Computed properties of Hf4SnPbAs6 (I-42m)

Hf4SnPbAs6 was modelled from Hf2GeAs3 (P-4m2; itself a constructed crystal) by replacing 50% of the Ge by Pb in an ordered pattern, then replacing Ge by Sn.

How was it computed?
Structure relaxed by PBEsol in our DFT code. Relaxed separately: the hybrid HSE06 (our DFT code) and the machine-learned potential PET-OMat-S.

Computing times, on virtual CPUs of a shared AMD EPYC server
Method | k-points | One run
PBEsol (our DFT code) | 6×6×6 | 93 s on 1 CPU
r2SCAN (our DFT code) | 6×6×6 | 80 s on 1 CPU
rMS-RPBEl (VASP) | 6×6×6 | not given
HSE06 (our DFT code) | 6×6×6 | 91 s on 16 CPUs
PET-OMat-S | n/a | under 1 s on 1 CPU
One run is the wall time to compute the 12-atom cell from scratch, at fixed geometry with those k-points, plus any analysis of its bands, orbitals and charges, which differs between methods.

HSE06 tends to make a metal's bands too wide and its moments too large, so a GGA is often nearer to measurement. The density of states is a broadened average over interpolated bands, and can be 20% or more from the value at the Fermi level itself.

Where are the atoms?
data_Hf4SnPbAs6
_symmetry_space_group_name_H-M 'I-42m'
_symmetry_Int_Tables_number 121
_cell_length_a 5.408
_cell_length_b 5.408
_cell_length_c 16.372
_cell_angle_alpha 90
_cell_angle_beta 90
_cell_angle_gamma 90
loop_
_atom_site_label
_atom_site_fract_x
_atom_site_fract_y
_atom_site_fract_z
Pb1 0 0 0
Sn1 0 0 0.5
As1 0 0.5 0
As2 0.2516 0.2516 0.3108
Hf1 0.253 0.253 0.1413

What does the calculation predict?
Property | Method and value
Formation energy (eV/atom) | PBEsol gives −0.562, HSE06 gives −0.616, PET-OMat-S gives −0.508
Volume per atom (Å³) | PBEsol gives 19.95, HSE06 gives 20.35, PET-OMat-S gives 20.79
Bulk modulus (GPa) | PBEsol gives 111, PET-OMat-S gives 101
Density of states within 0.4 eV of E_F (states/eV per atom) | PBEsol gives 0.39, HSE06 gives 0.35
Shear modulus (GPa) | PBEsol gives 45, PET-OMat-S gives 50
Debye temperature from elasticity (K) | PBEsol gives 256, PET-OMat-S gives 271

It has no band gap in PBEsol, and the states at the Fermi level are mainly As p and Hf d. It has none in HSE06 either.

What is known of its stability?
At 0 K, PBEsol finds no imaginary vibration at the zone centre.